Crystal record: Ca2AgInS4 (Cm)

This crystal was derived from Mg2AgInS4 (Cm; itself a constructed crystal) by replacing Mg by Ca.

Structure relaxed by r2SCAN in the program VASP. Also run on that structure: the hybrid HSE06 (VASP). Relaxed separately: PBEsol (VASP) and the machine-learned potential PET-OMAD-S.

Computing times, on virtual CPUs of a shared Intel Xeon server
Method | k-points | One run
r2SCAN (VASP) | 7×4×7 | 5.3 min on 2 CPUs
PBEsol (VASP) | 7×4×7 | 4.9 min on 1 CPU
HSE06 (VASP) | 4×3×4 | 5.8 min on 16 CPUs
PET-OMAD-S | n/a | under 1 s on 1 CPU
One run is the wall time to compute the 8-atom cell from scratch, at fixed geometry with those k-points, plus any analysis of its bands, orbitals and charges, which differs between methods.

The cell's proportions changed by 38% as it relaxed. The formation energy's elemental references include the S8 molecule.

The crystal is monoclinic (Cm). Its primitive cell in extended XYZ format, in Å:
8
Lattice="0 4.6191 0 -3.895 0 7.2704 6.9151 -2.3096 -0.9955" pbc="T T T"
Ca 2.413 2.31 2.611
Ca 0.43 0 6.245
S 0.97 2.31 4.925
S -0.112 2.31 1.37
S 3.229 0 1.458
S -1.93 0 4.75
Ag 0.019 0 0.483
In -1.363 2.31 3.615

Ca has 5 S at 2.71 to 2.85 Å; In has 5 S at 2.57 to 2.67 Å; Ag has 3 S at 2.48 to 2.76 Å.

At 0 K, PBEsol finds no imaginary vibration at the zone centre, though PET-OMAD-S finds almost no stiffness against one strain.

Property | Method and value
Band gap (eV) | r2SCAN gives 0.94, HSE06 gives 1.47, PBEsol gives 0.59
Formation energy (eV/atom) | r2SCAN gives −1.375, PBEsol gives −1.176, PET-OMAD-S gives −1.189
Volume per atom (Å³) | r2SCAN gives 26.79, PBEsol gives 26.32, PET-OMAD-S gives 25.92
Bulk modulus (GPa) | PBEsol gives 29
Harmonic-mean electron mass (m_e) | r2SCAN gives 0.243, PBEsol gives 0.221
Harmonic-mean hole mass (m_e) | r2SCAN gives 0.75, PBEsol gives 0.81
Shear modulus (GPa) | PBEsol gives 10

In r2SCAN the gap is indirect; the valence edge is mainly S p and Ag d.